Relaxed structures from a DFT study of one Rh atom on free-standing pristine monolayer 1H-NbS2

They can include metastable forms and reference structures, such as a clean host or a free molecule. Learned potentials proposed many of the starting structures, and made any amorphous part.

A slab (Nb16RhS32, net moment 2 μB), relaxed in rev-vdW-DF2:
49
Lattice="13.3287 0 0 -6.6643 11.543 0 0 0 17" pbc="T T F"
S 4.988 0.928 6.643
S 8.331 0.928 6.645
S 6.662 3.849 6.553
S 3.296 3.859 6.648
S 10.026 3.864 6.645
S 4.971 6.759 6.648
S 8.354 6.76 6.643
S -0.002 3.833 6.717
S -1.67 6.734 6.705
S 1.664 6.735 6.71
S -3.35 9.629 6.715
S -0.003 9.622 6.706
S 3.343 9.628 6.717
S 1.629 0.943 6.782
S 11.693 0.945 6.783
S 6.662 9.66 6.783
Nb 3.412 1.962 8.219
Nb 6.66 1.991 8.165
Nb 9.913 1.972 8.217
Nb 5.051 4.779 8.163
Nb 8.271 4.78 8.165
Nb 6.671 7.608 8.219
Nb -1.652 4.794 8.26
Nb 1.65 4.79 8.264
Nb -3.34 7.722 8.261
Nb -0.004 7.697 8.275
Nb 3.341 7.719 8.264
Nb -1.693 10.575 8.261
Nb 1.687 10.577 8.26
Nb 0.001 1.964 8.368
Nb -4.962 10.56 8.369
Nb 4.964 10.561 8.367
S 5.058 0.983 9.772
S 8.267 0.984 9.769
S 6.663 3.849 9.77
S 3.38 3.889 9.77
S 9.946 3.892 9.769
S -1.678 6.728 9.82
S 1.673 6.73 9.819
S 4.986 6.672 9.77
S 8.342 6.672 9.772
S -0.002 9.632 9.82
S 1.86 1.076 9.871
S 11.466 1.076 9.861
S -0.004 3.897 9.885
S 6.662 9.394 9.872
S -3.292 9.596 9.887
S 3.287 9.599 9.885
Rh 13.326 0.001 10.448

A slab (Nb16RhS32, net moment 2 μB), relaxed in rev-vdW-DF2:
49
Lattice="13.3287 0 0 -6.6643 11.543 0 0 0 17" pbc="T T F"
S 4.992 1.003 6.349
S 8.326 6.777 6.349
S 1.664 1.026 6.382
S 8.335 1.002 6.358
S 11.66 1.002 6.361
S -0.005 3.896 6.416
S 3.325 3.891 6.403
S 6.666 3.885 6.381
S 9.997 3.882 6.358
S -1.661 6.778 6.394
S 1.653 6.781 6.436
S 4.991 6.778 6.402
S -3.306 9.643 6.39
S 6.642 9.646 6.383
S -0.003 9.651 6.393
S 3.322 9.657 6.418
Nb 6.678 1.945 7.935
Nb 9.976 1.974 7.935
Nb 8.352 4.847 7.935
Nb -4.996 10.619 7.856
Nb -0.033 1.932 7.96
Nb 3.375 1.936 7.956
Nb -1.726 4.849 7.952
Nb 1.676 4.825 7.981
Nb 5.028 4.833 7.953
Nb -3.372 7.695 7.957
Nb 3.359 7.736 7.982
Nb 6.709 7.71 7.957
Nb -0.04 7.757 7.981
Nb -1.652 10.675 7.956
Nb 1.635 10.671 7.952
Nb 5.009 10.664 7.961
S 5.017 1.018 9.541
S 8.334 1.018 9.523
S 11.637 1.016 9.534
S 1.67 1.054 9.507
S -0.031 3.896 9.512
S 3.352 3.888 9.523
S 6.681 3.877 9.499
S 9.982 3.875 9.523
S 8.326 6.748 9.542
S -1.677 6.757 9.534
S 1.651 6.781 9.533
S 5.006 6.756 9.526
S -3.289 9.633 9.501
S 6.621 9.629 9.508
S 0.007 9.676 9.534
S 3.309 9.681 9.512
Rh -4.996 10.62 10.651

A slab (Nb16RhS32, net moment 2 μB), relaxed in rev-vdW-DF2:
49
Lattice="13.3287 0 0 -6.6643 11.543 0 0 0 17" pbc="T T F"
S -0.006 4.038 6.603
S 1.875 0.912 6.809
S 11.456 0.912 6.807
S 5.058 0.952 6.866
S 8.272 0.953 6.878
S 3.382 3.861 6.879
S 6.666 3.906 6.882
S 9.947 3.858 6.887
S -1.709 6.738 6.858
S 1.707 6.734 6.851
S 5.05 6.785 6.937
S 8.274 6.786 6.941
S -3.361 9.611 6.942
S -0.005 9.574 6.912
S 3.362 9.609 6.943
S 6.66 9.754 7.206
Nb 0.004 1.968 7.738
Nb 6.656 1.979 8.432
Nb -1.675 4.779 8.379
Nb 1.672 4.775 8.374
Nb 0.008 7.592 8.427
Nb 3.466 1.896 8.462
Nb 9.875 1.881 8.469
Nb 5.029 4.825 8.48
Nb 8.292 4.824 8.484
Nb -3.33 7.677 8.478
Nb 3.322 7.677 8.477
Nb 6.656 7.711 8.535
Nb -1.659 10.589 8.459
Nb 1.663 10.58 8.46
Nb -4.809 10.691 8.631
Nb 4.801 10.695 8.636
S -0.004 3.479 9.743
Rh -0.011 1.009 9.99
S 5.104 0.966 10.034
S 8.216 0.96 10.028
S 10.021 3.849 9.997
S 3.306 3.852 9.994
S 6.663 3.864 10.049
S -1.655 6.633 9.998
S 1.652 6.629 10
S -0.006 9.544 9.98
S 4.996 6.761 10.065
S 8.327 6.765 10.064
S -3.227 9.532 10.082
S 3.223 9.526 10.084
S 6.662 10.149 10.287
S 2.242 0.843 10.372
S 11.068 0.837 10.397

A slab (Nb16RhS32, net moment 2 μB), relaxed in rev-vdW-DF2:
49
Lattice="13.3287 0 0 -6.6643 11.543 0 0 0 17" pbc="T T F"
S -0.736 4.14 6.103
S 9.791 3.674 7.174
S -1.695 6.907 7.157
S 1.586 1.125 7.336
S 8.259 6.691 7.299
S -3.408 9.638 7.336
S 11.626 0.834 7.353
S 8.269 0.869 7.379
S 4.916 0.968 7.406
S 6.609 3.772 7.402
S 4.954 6.647 7.44
S 3.292 9.494 7.416
S -0.049 9.586 7.354
S 6.643 9.558 7.402
Nb 0.932 3.499 7.471
S 1.586 6.375 7.589
S 3.311 3.844 7.665
Nb -1.792 4.832 8.377
Nb -3.398 7.658 8.825
Nb 10.001 1.81 8.862
Nb 8.314 4.778 8.867
Nb 6.663 7.589 8.941
Nb -0.018 7.686 8.885
Nb -5.038 10.584 8.937
Nb -1.737 10.561 8.92
Rh -0.095 1.455 9.001
Nb 6.627 1.84 8.975
Nb 3.317 7.596 9.009
Nb 1.625 10.491 8.953
Nb 4.971 10.504 8.971
Nb 3.359 1.791 9.098
Nb 5.093 4.746 9.07
S -0.014 3.768 9.685
Nb 2.111 4.939 9.687
S 10.148 3.835 10.248
S -1.694 6.558 10.253
S 11.577 0.848 10.541
S 8.364 0.906 10.482
S 6.798 3.77 10.541
S 8.369 6.67 10.458
S -3.38 9.529 10.451
S 3.319 9.544 10.523
S 6.678 9.539 10.497
S -0.085 9.559 10.482
S 5.02 0.838 10.581
S 1.611 0.86 10.595
S 4.999 6.694 10.581
S 1.535 6.933 10.748
S 3.576 3.612 10.897

A slab (Nb16RhS32, net moment 2 μB), relaxed in rev-vdW-DF2:
49
Lattice="13.3287 0 0 -6.6643 11.543 0 0 0 17" pbc="T T F"
S 11.473 1.548 6.603
S 7.054 9.191 6.624
S 1.201 0.708 6.71
S 4.969 0.96 6.935
S 3.308 3.846 6.933
S 6.651 3.851 6.949
S 0.025 3.995 6.917
S -3.206 9.583 6.917
S 8.342 0.95 7.003
S 9.941 3.956 6.972
S 8.379 6.65 6.963
S -1.605 6.786 7.019
S 1.749 6.807 6.999
S 4.982 6.765 7.004
S 0.091 9.669 7.001
Rh 5.782 11.056 7.01
S 3.647 9.815 7.258
Nb -0.199 2.045 8.365
Nb -5.002 10.372 8.367
Nb 3.314 1.935 8.465
Nb 6.633 1.96 8.514
Nb 9.975 2.058 8.534
Nb -1.669 4.821 8.54
Nb 1.677 4.837 8.521
Nb 5 4.786 8.517
Nb 6.755 7.609 8.536
Nb -3.338 7.696 8.54
Nb -1.65 10.598 8.521
Nb 8.278 4.8 8.566
Nb 0.092 7.749 8.572
Nb 3.364 7.716 8.624
Nb 1.687 10.614 8.62
Nb 4.96 10.565 9.265
S 1.549 0.908 9.792
S 4.925 0.996 10.057
S 8.295 1.01 10.113
S 0.024 3.836 10.056
S 3.315 3.788 10.061
S 6.615 3.828 10.115
S 9.973 3.913 10.121
S 1.685 6.707 10.147
S 5.011 6.693 10.118
S 8.368 6.697 10.132
S -1.632 6.77 10.086
S -3.341 9.66 10.055
S -0.027 9.664 10.141
S 11.602 1.174 10.199
S 6.812 9.474 10.193
S 3.162 9.539 10.397

A slab (Nb16RhS32, net moment 2 μB), relaxed in rev-vdW-DF2:
49
Lattice="13.3287 0 0 -6.6643 11.543 0 0 0 17" pbc="T T F"
Rh 13.325 0.003 6.552
S 1.861 1.077 7.123
S 11.464 1.076 7.137
S -0.004 3.898 7.112
S 6.663 9.393 7.123
S -3.291 9.595 7.108
S 3.286 9.598 7.112
S 5.057 0.984 7.227
S 8.267 0.983 7.231
S 6.662 3.849 7.231
S 3.381 3.888 7.229
S 9.946 3.893 7.231
S -1.679 6.729 7.179
S 1.675 6.728 7.178
S 4.988 6.672 7.229
S 8.341 6.671 7.227
S -0.002 9.633 7.179
Nb 0.002 1.965 8.63
Nb -4.961 10.56 8.626
Nb 4.964 10.559 8.629
Nb -1.649 4.794 8.739
Nb 1.65 4.79 8.735
Nb -3.343 7.723 8.736
Nb 0.001 7.695 8.722
Nb 3.341 7.72 8.734
Nb -1.695 10.577 8.736
Nb 1.688 10.575 8.739
Nb 3.409 1.962 8.779
Nb 6.66 1.991 8.835
Nb 9.915 1.971 8.782
Nb 5.049 4.781 8.837
Nb 8.27 4.78 8.835
Nb 6.67 7.61 8.779
S 1.628 0.942 10.215
S 11.694 0.943 10.214
S 6.663 9.662 10.215
S -0.002 3.833 10.282
S -1.67 6.737 10.291
S 1.665 6.734 10.289
S -3.351 9.63 10.283
S -0.005 9.621 10.291
S 3.344 9.628 10.282
S 4.987 0.927 10.354
S 8.332 0.927 10.354
S 6.662 3.849 10.448
S 3.296 3.856 10.351
S 10.027 3.864 10.353
S 4.973 6.761 10.351
S 8.355 6.761 10.354

A slab (Nb16RhS32, net moment 2 μB), relaxed in rev-vdW-DF2:
49
Lattice="13.3287 0 0 -6.6643 11.543 0 0 0 17" pbc="T T F"
S 1.849 1.529 6.61
S 6.264 9.177 6.609
S 12.122 0.696 6.708
S 8.354 0.949 6.931
S 6.669 3.845 6.945
S 10.019 3.833 6.931
S -0.027 3.984 6.912
S 3.2 9.574 6.913
S 4.988 0.942 7.001
S 3.382 3.942 6.963
S 4.941 6.642 6.962
S -1.75 6.792 6.995
S 1.597 6.773 7.016
S 8.343 6.752 7
S -0.093 9.662 6.995
Rh -5.797 11.042 7.007
S -3.658 9.807 7.256
Nb 0.189 2.036 8.366
Nb 4.995 10.361 8.365
Nb 10.006 1.918 8.465
Nb 3.354 2.047 8.527
Nb 6.697 1.955 8.513
Nb -1.677 4.816 8.516
Nb 1.675 4.811 8.535
Nb 8.32 4.765 8.512
Nb 6.568 7.614 8.526
Nb 3.335 7.686 8.535
Nb 1.654 10.587 8.516
Nb 5.035 4.788 8.563
Nb -3.358 7.708 8.612
Nb -0.097 7.751 8.568
Nb -1.69 10.597 8.613
Nb -4.965 10.562 9.263
S 11.772 0.898 9.791
S 5.031 0.999 10.104
S 8.396 0.985 10.057
S -0.024 3.829 10.054
S 6.706 3.824 10.114
S 10.009 3.779 10.057
S 3.349 3.9 10.122
S -1.689 6.693 10.138
S 4.961 6.692 10.122
S 8.315 6.686 10.103
S 1.623 6.758 10.079
S 3.336 9.649 10.054
S 0.023 9.658 10.138
S 1.719 1.168 10.196
S 6.513 9.47 10.196
S -3.171 9.526 10.391

A slab (Nb16RhS32, net moment 2 μB), relaxed in rev-vdW-DF2:
49
Lattice="13.3287 0 0 -6.6643 11.543 0 0 0 17" pbc="T T F"
S 5.313 6.631 6.108
S 1.425 6.736 6.253
S 3.36 3.856 6.42
S 8.437 6.766 6.417
S 6.722 9.709 6.398
S 1.736 0.982 6.502
S 5.066 0.952 6.54
S 11.711 1.081 6.453
S 6.787 3.762 6.459
S 10.052 3.836 6.515
S 0.052 3.884 6.475
S -1.664 6.825 6.517
S -3.283 9.697 6.546
S 8.41 0.83 6.749
S 0.129 9.72 6.743
Nb 3.435 7.242 7.325
S 3.386 9.664 7.311
Nb 5.094 4.75 7.933
Nb 6.784 7.735 7.901
Nb 0.041 1.972 8.027
Nb -1.619 4.874 8.044
Nb 1.735 4.861 7.99
Nb 8.376 4.873 8.024
Rh 5.354 10.884 7.994
Nb 6.677 1.943 8.132
Nb 3.416 1.968 8.059
Nb 10.092 1.966 8.136
Nb -0.005 7.707 8.111
Nb -3.361 7.756 8.076
Nb -5.028 10.603 8.061
Nb -1.673 10.65 8.173
Nb 1.577 10.669 8.618
S 4.985 6.746 9.341
S 1.922 6.964 9.415
Nb 4.096 8.982 9.527
S 1.701 1 9.596
S 11.746 1.042 9.646
S 0.081 3.931 9.581
S 3.377 3.918 9.561
S 6.694 3.924 9.599
S 10.038 3.936 9.62
S -1.671 6.781 9.639
S 8.276 6.792 9.592
S 4.993 1.035 9.702
S 6.481 9.6 9.663
S -3.393 9.665 9.66
S 8.371 1.216 9.823
S -0.172 9.544 9.838
S 2.7 10.103 10.892

A slab (Nb16RhS32, net moment 2 μB), relaxed in rev-vdW-DF2:
49
Lattice="13.3287 0 0 -6.6643 11.543 0 0 0 17" pbc="T T F"
S 11.672 1.222 6.711
S 3.143 9.524 6.728
S 6.89 9.513 6.719
S 5.014 0.984 6.817
S 0.043 3.855 6.828
S 3.35 3.862 6.818
S 6.677 3.86 6.82
S 9.985 3.858 6.827
S 1.704 6.729 6.821
S 8.325 6.726 6.823
S -3.306 9.658 6.831
S 0.006 9.657 6.826
S 1.644 0.954 6.861
S 8.386 0.957 6.858
S -1.65 6.75 6.859
S 5.016 6.793 6.86
Rh 5.022 10.603 7.433
Nb -0.048 1.945 8.416
Nb 3.345 1.94 8.38
Nb 6.679 1.938 8.38
Nb 10.068 1.951 8.418
Nb -1.647 4.769 8.386
Nb 1.692 4.822 8.383
Nb 5.012 4.825 8.379
Nb 8.341 4.821 8.384
Nb -3.368 7.729 8.386
Nb 0.066 7.724 8.384
Nb 3.313 7.751 8.415
Nb 6.72 7.754 8.418
Nb -5.002 10.539 8.418
Nb -1.645 10.615 8.384
Nb 1.689 10.551 8.415
Nb 5.018 10.602 9.722
S 1.673 0.972 9.946
S 5.013 0.991 9.947
S 8.357 0.973 9.95
S 3.355 3.859 9.945
S 6.671 3.857 9.944
S -1.649 6.75 9.903
S 5.015 6.758 9.946
S -3.279 9.648 9.95
S 0.049 3.881 9.952
S 9.98 3.884 9.954
S 1.683 6.712 9.957
S 8.347 6.709 9.958
S -0.02 9.646 9.953
S 11.677 1.314 10.289
S 3.064 9.475 10.274
S 6.969 9.469 10.285

A slab (Nb16RhS32, net moment 2 μB), relaxed in rev-vdW-DF2:
49
Lattice="13.3287 0 0 -6.6643 11.543 0 0 0 17" pbc="T T F"
S 1.945 0.775 6.717
S 11.369 0.775 6.718
S -0.007 4.158 6.719
S 5.028 0.957 7.045
S 8.29 0.955 7.046
S -1.702 6.735 7.047
S 1.694 6.729 7.046
S -3.335 9.557 7.046
S 3.328 9.559 7.046
S 3.319 3.821 7.055
S 6.659 3.838 7.055
S 10.001 3.82 7.051
S 5 6.708 7.057
S 8.314 6.705 7.055
S -0.005 9.597 7.097
S 6.659 9.606 7.055
Nb -0.007 1.903 7.279
Nb 3.309 1.845 8.583
Nb 10.005 1.85 8.584
Nb 6.661 1.913 8.616
Nb -1.62 4.802 8.584
Nb 1.601 4.796 8.585
Nb 4.99 4.788 8.621
Nb 8.326 4.787 8.62
Nb 0.004 7.619 8.615
Nb -3.348 7.664 8.616
Nb 3.335 7.669 8.618
Nb 6.657 7.676 8.622
Nb -4.963 10.603 8.583
Nb -1.719 10.588 8.614
Nb 1.711 10.579 8.615
Nb 4.955 10.607 8.586
Rh -0.006 1.901 9.568
S 3.288 3.803 10.14
S 10.031 3.803 10.142
S -0.007 9.598 10.14
S 6.66 9.642 10.14
S 5.002 0.967 10.174
S 8.315 0.965 10.173
S 6.66 3.83 10.181
S -1.698 6.708 10.173
S 1.688 6.703 10.177
S 4.995 6.71 10.183
S 8.321 6.708 10.182
S -3.355 9.576 10.173
S 3.347 9.578 10.177
S 1.869 0.82 10.28
S 11.446 0.825 10.283
S -0.011 4.066 10.282
